Relaxed point defects in LaIr2 (Fd-3m)

Each is one defect in a periodic cell, named by the atoms that it adds and removes. Nearby atoms may have rearranged, and its site needn't be the most stable one. Unless it was free, the lattice is the bulk crystal's, which may come from another functional.

One La vacancy (Ir32La15), relaxed in r2SCAN:
47
Lattice="7.7022 -7.7022 0 7.7022 0 -7.7022 -15.4044 15.4044 15.4044" pbc="T T T"
Ir 11.563 -5.768 -5.768
Ir 9.636 -3.841 -5.768
Ir 9.636 -5.768 -3.841
Ir 7.672 -0.03 -3.81
La 8.747 -2.888 -2.888
La 4.814 1.045 -2.888
La 6.735 -0.967 -0.967
La 2.635 2.635 -0.71
Ir 7.672 -3.81 -0.03
Ir 3.892 -0.03 -0.03
Ir 5.767 1.934 -0.008
Ir 1.934 5.767 -0.008
La 4.814 -2.888 1.045
Ir 5.767 -0.008 1.934
Ir -0.008 5.767 1.934
Ir 3.892 1.956 1.956
Ir 1.956 3.892 1.956
La 2.635 -0.71 2.635
La -0.71 2.635 2.635
Ir 1.956 1.956 3.892
Ir -3.841 3.861 3.861
Ir -1.935 5.767 3.861
Ir -0.008 7.694 3.861
La 0.881 4.814 4.814
La -2.888 8.583 4.814
Ir 1.934 -0.008 5.767
Ir -0.008 1.934 5.767
Ir -1.935 3.861 5.767
Ir -3.841 5.767 5.767
La -4.809 10.595 6.735
La -0.71 6.993 6.993
Ir -0.008 3.861 7.694
Ir -3.841 7.694 7.694
Ir -1.966 9.658 7.672
Ir -5.746 13.438 7.672
La -2.888 4.814 8.583
La -6.739 8.665 8.665
Ir -1.966 7.672 9.658
Ir -7.732 13.438 9.658
La -4.809 6.735 10.595
La -8.67 10.595 10.595
Ir -11.545 11.561 11.561
Ir -9.636 13.471 11.561
Ir -5.746 7.672 13.438
Ir -7.732 9.658 13.438
Ir -9.636 11.561 13.471
Ir -11.545 13.471 13.471

One Ir vacancy (Ir31La16), relaxed in r2SCAN:
47
Lattice="7.7022 -7.7022 0 7.7022 0 -7.7022 -15.4044 15.4044 15.4044" pbc="T T T"
Ir 5.811 -1.892 -3.77
La 8.688 -2.878 -2.878
La 4.825 0.985 -2.878
Ir 5.811 -3.77 -1.892
Ir 3.932 -1.892 -1.892
La 2.878 2.878 -0.985
La 6.8 -0.902 -0.902
Ir 3.851 0 0
Ir 0 3.851 0
La 0.902 0.902 0.902
La 4.825 -2.878 0.985
Ir 3.77 1.892 1.892
Ir 1.892 3.77 1.892
Ir 0.017 5.786 1.937
Ir -1.916 7.719 1.937
La 2.878 -0.985 2.878
La -0.985 2.878 2.878
Ir 1.892 1.892 3.77
Ir 0 0 3.851
Ir -3.851 3.851 3.851
Ir -1.92 5.782 3.86
La 0.984 4.775 4.775
La -2.927 8.686 4.775
Ir 0.017 1.937 5.786
Ir -1.92 3.86 5.782
Ir -3.842 5.782 5.782
Ir -5.765 7.719 5.786
La -0.994 6.708 6.708
La -4.775 10.63 6.718
Ir -1.916 1.937 7.719
Ir -5.765 5.786 7.719
Ir -3.851 7.702 7.702
Ir -1.937 9.619 7.686
Ir -7.702 11.553 7.702
Ir -5.786 13.467 7.686
La -2.927 4.775 8.686
La -6.708 8.696 8.696
Ir -1.937 7.686 9.619
Ir -3.86 9.623 9.623
Ir -5.782 11.544 9.623
Ir -7.719 13.467 9.619
La -4.775 6.718 10.63
La -8.686 10.63 10.63
Ir -5.782 9.623 11.544
Ir -7.702 7.702 11.553
Ir -5.786 7.686 13.467
Ir -7.719 9.619 13.467
